Relaxed structures: Fd-3m LaPt2(100) on F-43m CuI(110)

5 cells of LaPt2(100) on 6 of CuI(110), with [031] along [001]; the film is strained by +2.9% and −2.9% in the plane and +0.4% along its normal. The learned potential PET-MAD placed the film on the substrate, for up to three pairs of terminations. DFT then relaxed up to 6 Å on each side of the interface, with the rest of the substrate held and the rest of the film rigid, and the same atoms of each slab alone.

The interface (54 Cu, 54 I, 30 La and 60 Pt atoms), relaxed in r2SCAN+rVV10:
198
Lattice="0 11.9703 0 -12.6964 0 0 0 0 43.2" pbc="T T F"
I -10.597 1.431 6.656
I -6.365 1.431 6.656
I -2.132 1.431 6.656
I -10.597 7.417 6.656
I -6.365 7.417 6.656
I -2.132 7.417 6.656
Cu -8.482 0.667 7.847
Cu -4.25 0.667 7.847
Cu -0.018 0.667 7.847
Cu -8.482 6.653 7.847
Cu -4.25 6.653 7.847
Cu -0.018 6.653 7.847
Cu -10.559 2.717 8.838
Cu -6.327 2.717 8.838
Cu -2.095 2.717 8.838
Cu -10.559 8.703 8.838
Cu -6.327 8.703 8.838
Cu -2.095 8.703 8.838
I -12.683 4.346 8.97
I -8.451 4.346 8.97
I -4.219 4.346 8.97
I -12.683 10.332 8.97
I -8.451 10.332 8.97
I -4.219 10.332 8.97
Cu -12.69 5.941 10.972
Cu -8.458 5.941 10.972
Cu -4.226 5.941 10.972
Cu -12.69 11.926 10.972
Cu -8.458 11.926 10.972
Cu -4.226 11.926 10.972
I -10.576 1.448 11.094
I -6.344 1.448 11.094
I -2.112 1.448 11.094
I -10.576 7.434 11.094
I -6.344 7.434 11.094
I -2.112 7.434 11.094
Cu -10.58 2.993 13.168
Cu -6.348 2.993 13.168
Cu -2.116 2.993 13.168
I -8.464 4.489 13.168
I -4.232 4.489 13.168
I 0 4.489 13.168
Cu -10.58 8.978 13.168
Cu -6.348 8.978 13.168
Cu -2.116 8.978 13.168
I -8.464 10.474 13.168
I -4.232 10.474 13.168
I 0 10.474 13.168
Cu -8.464 0 15.284
Cu -4.232 0 15.284
Cu 0 0 15.284
I -10.58 1.496 15.284
I -6.348 1.496 15.284
I -2.116 1.496 15.284
Cu -8.464 5.985 15.284
Cu -4.232 5.985 15.284
Cu 0 5.985 15.284
I -10.58 7.481 15.284
I -6.348 7.481 15.284
I -2.116 7.481 15.284
Cu -10.58 2.993 17.4
Cu -6.348 2.993 17.4
Cu -2.116 2.993 17.4
I -8.464 4.489 17.4
I -4.232 4.489 17.4
I 0 4.489 17.4
Cu -10.58 8.978 17.4
Cu -6.348 8.978 17.4
Cu -2.116 8.978 17.4
I -8.464 10.474 17.4
I -4.232 10.474 17.4
I 0 10.474 17.4
I -10.559 1.427 19.395
I -6.301 1.42 19.456
I -2.111 1.48 19.492
Cu -8.46 6.011 19.485
Cu -0.033 5.996 19.52
I -2.171 7.439 19.488
I -10.595 7.472 19.475
I -6.337 7.482 19.512
Cu -0.011 11.958 19.512
Cu -4.283 5.903 19.593
Cu -4.167 11.863 19.581
Cu -8.431 11.907 19.669
Cu -2.158 9.231 21.318
Cu -10.317 2.974 21.444
Cu -6.509 2.795 21.601
Cu -2.072 2.99 21.624
I -12.633 4.453 21.607
I -8.369 4.553 21.59
Cu -10.603 9.04 21.55
I -12.667 10.532 21.618
I -4.266 4.354 21.695
Cu -6.245 8.846 21.733
I -4.306 10.531 21.744
I -8.395 10.394 21.786
Cu -8.489 1.165 21.935
I -10.808 1.291 23.34
I -10.322 7.101 23.367
Cu -1.786 4.764 23.472
I -2.416 1.333 23.634
I -1.73 7.936 23.599
I -5.983 7.152 23.656
I -6.754 1.667 23.948
Cu -3.824 8.272 25.334
Cu -1.113 3.629 25.452
Cu -8.796 6.186 25.454
Cu -11.314 10.952 25.5
Pt -12.671 1.196 25.597
La -4.217 3.331 25.565
Pt -7.478 3.75 25.568
Pt -2.608 5.816 25.575
Pt -10.056 8.59 25.552
La -1.775 10.627 25.639
Pt -4.772 10.72 25.716
La -12.254 6.291 25.918
La -7.024 8.887 26.094
La -9.543 1.613 26.223
Pt -9.568 4.546 27.248
Pt -12.105 9.264 27.248
Pt -4.449 0.924 27.277
Pt -1.878 2.061 27.347
Pt -12.076 3.322 27.291
Pt -7.053 5.75 27.294
Pt -1.937 7.971 27.288
Pt -9.53 10.493 27.312
Pt -4.46 6.9 27.378
Pt -6.918 11.787 27.361
La -6.803 2.728 28.148
La -12.137 0.195 28.205
La -2.004 4.946 28.188
La -9.55 7.432 28.197
La -4.319 9.796 28.233
Pt -6.406 7.549 29.149
Pt -1.297 9.879 29.147
Pt -8.928 0.35 29.167
Pt -10.144 2.728 29.226
Pt -3.829 2.717 29.181
Pt -11.446 5.105 29.176
Pt -12.684 7.491 29.218
Pt -7.666 9.915 29.249
Pt -2.559 0.318 29.267
Pt -5.144 5.129 29.259
La -5.72 0.276 30.169
La -0.601 2.689 30.186
La -8.241 5.064 30.164
La -3.141 7.436 30.189
La -10.787 9.865 30.208
Pt -8.24 2.072 31.147
Pt -3.161 4.466 31.147
Pt -10.779 6.861 31.147
Pt -5.701 9.255 31.147
Pt -0.622 11.649 31.147
Pt -10.781 0.878 31.151
Pt -5.702 3.272 31.151
Pt -0.624 5.666 31.151
Pt -8.242 8.06 31.151
Pt -3.163 10.454 31.151
La -3.153 1.451 32.11
La -10.771 3.845 32.11
La -5.692 6.239 32.11
La -0.613 8.633 32.11
La -8.231 11.027 32.11
Pt -6.369 1.493 33.108
Pt -0.004 1.491 33.115
Pt -7.622 3.885 33.115
Pt -1.291 3.887 33.108
Pt -8.908 6.281 33.108
Pt -2.543 6.279 33.115
Pt -10.161 8.673 33.115
Pt -3.83 8.675 33.108
Pt -11.448 11.069 33.108
Pt -5.082 11.067 33.115
La -9.503 1.389 34.074
La -4.425 3.784 34.074
La -12.043 6.178 34.074
La -6.964 8.572 34.074
La -1.885 10.966 34.074
Pt -4.468 0.96 35.026
Pt -1.958 2.12 35.012
Pt -12.086 3.354 35.026
Pt -9.576 4.514 35.012
Pt -7.007 5.748 35.026
Pt -4.497 6.908 35.012
Pt -1.929 8.142 35.026
Pt -12.115 9.302 35.012
Pt -9.547 10.536 35.026
Pt -7.037 11.696 35.012
La -12.097 0.232 36.218
La -7.019 2.626 36.218
La -1.94 5.02 36.218
La -9.558 7.414 36.218
La -4.479 9.808 36.218
Pt -10.056 2.37 36.569
Pt -4.977 4.764 36.569
Pt -12.595 7.158 36.569
Pt -7.516 9.552 36.569
Pt -2.438 11.946 36.569

The strained slab of Fd-3m LaPt2(100) alone (30 La and 60 Pt atoms), relaxed in r2SCAN+rVV10:
90
Lattice="0 11.9703 0 -12.6964 0 0 0 0 24" pbc="T T F"
Pt -12.636 1.133 6.616
Pt -7.557 3.527 6.616
Pt -2.478 5.921 6.616
Pt -10.096 8.315 6.616
Pt -5.018 10.709 6.616
La -9.516 1.369 6.974
La -4.437 3.764 6.974
La -12.055 6.158 6.974
La -6.976 8.552 6.974
La -1.898 10.946 6.974
Pt -4.521 0.911 8.138
Pt -1.948 2.18 8.123
Pt -12.138 3.305 8.138
Pt -9.566 4.574 8.123
Pt -7.06 5.699 8.138
Pt -4.487 6.968 8.123
Pt -1.981 8.093 8.138
Pt -12.105 9.362 8.123
Pt -9.599 10.487 8.138
Pt -7.026 11.756 8.123
La -12.035 0.205 9.105
La -6.956 2.599 9.105
La -1.878 4.993 9.105
La -9.496 7.387 9.105
La -4.417 9.781 9.105
Pt -2.526 0.282 10.01
Pt -10.144 2.677 10.01
Pt -5.065 5.071 10.01
Pt -12.683 7.465 10.01
Pt -7.604 9.859 10.01
Pt -8.904 0.271 10.05
Pt -3.825 2.665 10.05
Pt -11.443 5.059 10.05
Pt -6.365 7.453 10.05
Pt -1.286 9.847 10.05
La -5.699 0.255 11.041
La -0.62 2.649 11.041
La -8.238 5.043 11.041
La -3.159 7.437 11.041
La -10.777 9.831 11.041
Pt -10.784 0.877 11.997
Pt -8.243 2.071 11.992
Pt -5.705 3.271 11.997
Pt -3.164 4.466 11.992
Pt -0.627 5.665 11.997
Pt -10.782 6.86 11.992
Pt -8.245 8.059 11.997
Pt -5.704 9.254 11.992
Pt -3.166 10.453 11.997
Pt -0.625 11.648 11.992
La -3.156 1.45 12.956
La -10.773 3.844 12.956
La -5.695 6.238 12.956
La -0.616 8.632 12.956
La -8.234 11.026 12.956
Pt -6.372 1.492 13.953
Pt -0.007 1.49 13.96
Pt -7.625 3.884 13.96
Pt -1.294 3.886 13.953
Pt -8.911 6.28 13.953
Pt -2.546 6.278 13.96
Pt -10.164 8.672 13.96
Pt -3.833 8.674 13.953
Pt -11.451 11.068 13.953
Pt -5.085 11.066 13.96
La -9.506 1.389 14.919
La -4.428 3.783 14.919
La -12.046 6.177 14.919
La -6.967 8.571 14.919
La -1.888 10.965 14.919
Pt -4.471 0.959 15.871
Pt -1.961 2.119 15.857
Pt -12.089 3.353 15.871
Pt -9.579 4.513 15.857
Pt -7.01 5.747 15.871
Pt -4.5 6.907 15.857
Pt -1.932 8.141 15.871
Pt -12.118 9.301 15.857
Pt -9.55 10.535 15.871
Pt -7.04 11.695 15.857
La -12.1 0.231 17.064
La -7.022 2.625 17.064
La -1.943 5.019 17.064
La -9.561 7.413 17.064
La -4.482 9.807 17.064
Pt -10.059 2.369 17.415
Pt -4.98 4.763 17.415
Pt -12.598 7.157 17.415
Pt -7.519 9.551 17.415
Pt -2.441 11.945 17.415

The interface (54 Cu, 54 I, 30 La and 60 Pt atoms), relaxed in r2SCAN+rVV10:
198
Lattice="0 11.9703 0 -12.6964 0 0 0 0 43.2" pbc="T T F"
I -10.597 1.431 6.603
I -6.365 1.431 6.603
I -2.132 1.431 6.603
I -10.597 7.417 6.603
I -6.365 7.417 6.603
I -2.132 7.417 6.603
Cu -8.482 0.667 7.794
Cu -4.25 0.667 7.794
Cu -0.018 0.667 7.794
Cu -8.482 6.653 7.794
Cu -4.25 6.653 7.794
Cu -0.018 6.653 7.794
Cu -10.559 2.717 8.785
Cu -6.327 2.717 8.785
Cu -2.095 2.717 8.785
Cu -10.559 8.703 8.785
Cu -6.327 8.703 8.785
Cu -2.095 8.703 8.785
I -12.683 4.346 8.917
I -8.451 4.346 8.917
I -4.219 4.346 8.917
I -12.683 10.332 8.917
I -8.451 10.332 8.917
I -4.219 10.332 8.917
Cu -12.69 5.941 10.918
Cu -8.458 5.941 10.918
Cu -4.226 5.941 10.918
Cu -12.69 11.926 10.918
Cu -8.458 11.926 10.918
Cu -4.226 11.926 10.918
I -10.576 1.448 11.04
I -6.344 1.448 11.04
I -2.112 1.448 11.04
I -10.576 7.434 11.04
I -6.344 7.434 11.04
I -2.112 7.434 11.04
Cu -10.58 2.993 13.114
Cu -6.348 2.993 13.114
Cu -2.116 2.993 13.114
I -8.464 4.489 13.114
I -4.232 4.489 13.114
I 0 4.489 13.114
Cu -10.58 8.978 13.114
Cu -6.348 8.978 13.114
Cu -2.116 8.978 13.114
I -8.464 10.474 13.114
I -4.232 10.474 13.114
I 0 10.474 13.114
Cu -8.464 0 15.23
Cu -4.232 0 15.23
Cu 0 0 15.23
I -10.58 1.496 15.23
I -6.348 1.496 15.23
I -2.116 1.496 15.23
Cu -8.464 5.985 15.23
Cu -4.232 5.985 15.23
Cu 0 5.985 15.23
I -10.58 7.481 15.23
I -6.348 7.481 15.23
I -2.116 7.481 15.23
Cu -10.58 2.993 17.346
Cu -6.348 2.993 17.346
Cu -2.116 2.993 17.346
I -8.464 4.489 17.346
I -4.232 4.489 17.346
I 0 4.489 17.346
Cu -10.58 8.978 17.346
Cu -6.348 8.978 17.346
Cu -2.116 8.978 17.346
I -8.464 10.474 17.346
I -4.232 10.474 17.346
I 0 10.474 17.346
Cu -4.207 0.06 19.403
Cu -0.059 0.05 19.428
I -10.554 1.443 19.409
I -6.409 1.436 19.413
Cu -4.181 6.083 19.39
I -10.588 7.448 19.414
I -6.36 7.469 19.404
I -2.128 1.546 19.519
Cu -8.461 5.974 19.459
Cu -0.069 6.006 19.464
I -2.106 7.575 19.46
Cu -8.487 11.861 19.531
Cu -10.499 3.043 21.388
Cu -6.521 3.055 21.392
I -4.329 4.379 21.381
I -12.686 4.364 21.478
Cu -10.503 8.984 21.47
Cu -6.337 8.95 21.511
I -12.563 10.529 21.551
I -4.299 10.523 21.555
I -8.495 4.64 21.674
Cu -2.087 9.188 21.714
I -8.422 10.474 21.727
Cu -2.188 2.99 21.945
I -2.051 7.01 23.13
I -6.058 7.279 23.424
I -6.146 1.505 23.501
I -10.927 7.436 23.475
I -2.03 1.051 23.671
I -10.417 1.839 23.65
Cu -3.699 4.057 23.84
Cu -1.161 4.436 23.834
Cu -8.504 6.244 23.844
Cu -3.532 9.156 23.835
Cu -1.207 10.459 23.783
Cu -8.473 11.824 23.925
Pt -4.959 2.704 25.745
Pt -10.068 5.932 25.844
La -4.314 11.694 25.85
Pt -7.334 1.086 25.904
Pt -2.405 3.788 25.902
Pt -2.219 9.639 25.892
Pt -12.434 10.829 25.938
Pt -12.539 4.738 25.996
Pt -7.478 7.102 25.999
Pt -4.856 8.694 26.013
Pt -9.935 11.856 25.96
La -12.549 1.837 26.077
La -9.897 9.011 26.112
La -7.611 4.12 26.166
La -2.533 6.644 26.236
Pt -9.277 1.823 27.771
Pt -2.948 1.9 27.752
Pt -10.53 4.232 27.793
Pt -4.319 4.242 27.788
Pt -11.875 6.609 27.81
Pt -5.473 6.685 27.796
Pt -0.443 9.031 27.827
Pt -8.039 11.4 27.847
Pt -1.73 11.419 27.809
Pt -6.852 8.981 27.852
La -6.104 1.787 28.554
La -1.054 4.25 28.637
La -8.749 6.631 28.59
La -3.686 9.12 28.622
La -11.224 11.404 28.645
Pt -3.627 0.098 29.688
Pt -1.072 1.259 29.679
Pt -11.226 2.455 29.665
Pt -8.667 3.63 29.687
Pt -6.154 4.848 29.683
Pt -3.584 6.023 29.675
Pt -1.075 7.258 29.709
Pt -11.242 8.423 29.709
Pt -8.728 9.641 29.711
Pt -6.187 10.816 29.73
La -8.698 0.673 30.611
La -3.639 3.047 30.604
La -11.234 5.439 30.614
La -6.186 7.8 30.592
La -1.11 10.223 30.621
Pt -11.871 0.638 31.612
Pt -5.478 0.66 31.634
Pt -6.792 3.032 31.612
Pt -0.4 3.054 31.634
Pt -8.018 5.449 31.634
Pt -1.714 5.426 31.612
Pt -9.332 7.82 31.612
Pt -2.939 7.843 31.634
Pt -10.557 10.237 31.634
Pt -4.253 10.214 31.612
La -2.301 0.671 32.576
La -9.919 3.065 32.576
La -4.841 5.459 32.576
La -12.459 7.854 32.576
La -7.38 10.248 32.576
Pt -10.034 0.108 33.626
Pt -7.391 1.176 33.563
Pt -4.955 2.502 33.626
Pt -2.312 3.57 33.563
Pt -12.573 4.896 33.626
Pt -9.93 5.965 33.563
Pt -7.494 7.291 33.626
Pt -4.851 8.358 33.563
Pt -2.416 9.685 33.626
Pt -12.469 10.753 33.563
La -12.408 1.826 34.533
La -7.33 4.22 34.533
La -2.251 6.614 34.533
La -9.869 9.008 34.533
La -4.79 11.402 34.533
Pt -3.125 1.707 35.487
Pt -9.205 1.99 35.518
Pt -10.743 4.101 35.487
Pt -4.126 4.385 35.518
Pt -5.665 6.495 35.487
Pt -11.744 6.778 35.518
Pt -0.586 8.89 35.487
Pt -6.665 9.173 35.518
Pt -8.204 11.284 35.487
Pt -1.587 11.567 35.518
La -6.815 1.37 36.614
La -1.737 3.764 36.614
La -9.355 6.158 36.614
La -4.276 8.552 36.614
La -11.894 10.946 36.614

The strained slab of Fd-3m LaPt2(100) alone (30 La and 60 Pt atoms), relaxed in r2SCAN+rVV10:
90
Lattice="0 11.9703 0 -12.6964 0 0 0 0 24" pbc="T T F"
Pt -7.418 1.37 6.697
Pt -4.924 2.386 6.692
Pt -2.338 3.763 6.698
Pt -12.541 4.78 6.693
Pt -9.957 6.158 6.698
Pt -7.464 7.175 6.692
Pt -4.88 8.554 6.697
Pt -2.386 9.569 6.693
Pt -12.498 10.948 6.697
Pt -10.004 11.964 6.692
La -12.521 1.879 6.979
La -7.437 4.275 6.987
La -2.361 6.668 6.992
La -9.983 9.061 6.986
La -4.908 11.454 6.982
Pt -9.385 1.856 8.501
Pt -2.961 1.895 8.501
Pt -10.578 4.29 8.501
Pt -4.306 4.25 8.5
Pt -11.924 6.644 8.501
Pt -5.5 6.684 8.5
Pt -6.846 9.038 8.502
Pt -0.421 9.077 8.499
Pt -1.767 11.432 8.502
Pt -8.04 11.471 8.5
La -11.254 11.455 9.35
La -6.173 1.876 9.35
La -1.093 4.269 9.35
La -8.713 6.665 9.35
La -3.636 9.061 9.351
Pt -3.619 0.11 10.406
Pt -1.078 1.265 10.384
Pt -11.236 2.504 10.406
Pt -8.695 3.659 10.383
Pt -6.157 4.897 10.405
Pt -3.617 6.054 10.383
Pt -1.08 7.291 10.405
Pt -11.236 8.447 10.383
Pt -8.698 9.685 10.405
Pt -6.157 10.841 10.384
La -8.723 0.674 11.336
La -3.645 3.069 11.336
La -11.262 5.463 11.337
La -6.184 7.856 11.337
La -1.105 10.25 11.336
Pt -11.886 0.664 12.319
Pt -5.494 0.687 12.341
Pt -6.808 3.058 12.319
Pt -0.415 3.081 12.341
Pt -8.033 5.475 12.341
Pt -1.729 5.452 12.319
Pt -9.347 7.846 12.319
Pt -2.954 7.869 12.341
Pt -4.269 10.24 12.319
Pt -10.572 10.263 12.341
La -2.317 0.697 13.283
La -9.935 3.091 13.283
La -4.856 5.486 13.283
La -12.474 7.88 13.283
La -7.395 10.274 13.283
Pt -10.049 0.134 14.333
Pt -7.406 1.202 14.27
Pt -4.971 2.529 14.333
Pt -2.328 3.596 14.27
Pt -12.588 4.923 14.333
Pt -9.945 5.991 14.27
Pt -7.51 7.317 14.333
Pt -4.867 8.385 14.27
Pt -2.431 9.711 14.333
Pt -12.485 10.779 14.27
La -12.424 1.852 15.24
La -7.345 4.246 15.24
La -2.267 6.64 15.24
La -9.884 9.034 15.24
La -4.806 11.428 15.24
Pt -3.141 1.734 16.194
Pt -9.22 2.017 16.225
Pt -10.759 4.128 16.194
Pt -4.141 4.411 16.225
Pt -5.68 6.522 16.194
Pt -11.759 6.805 16.225
Pt -0.602 8.916 16.194
Pt -6.681 9.199 16.225
Pt -8.219 11.31 16.194
Pt -1.602 11.593 16.225
La -6.831 1.396 17.322
La -1.752 3.79 17.322
La -9.37 6.184 17.322
La -4.292 8.578 17.322
La -11.909 10.972 17.322
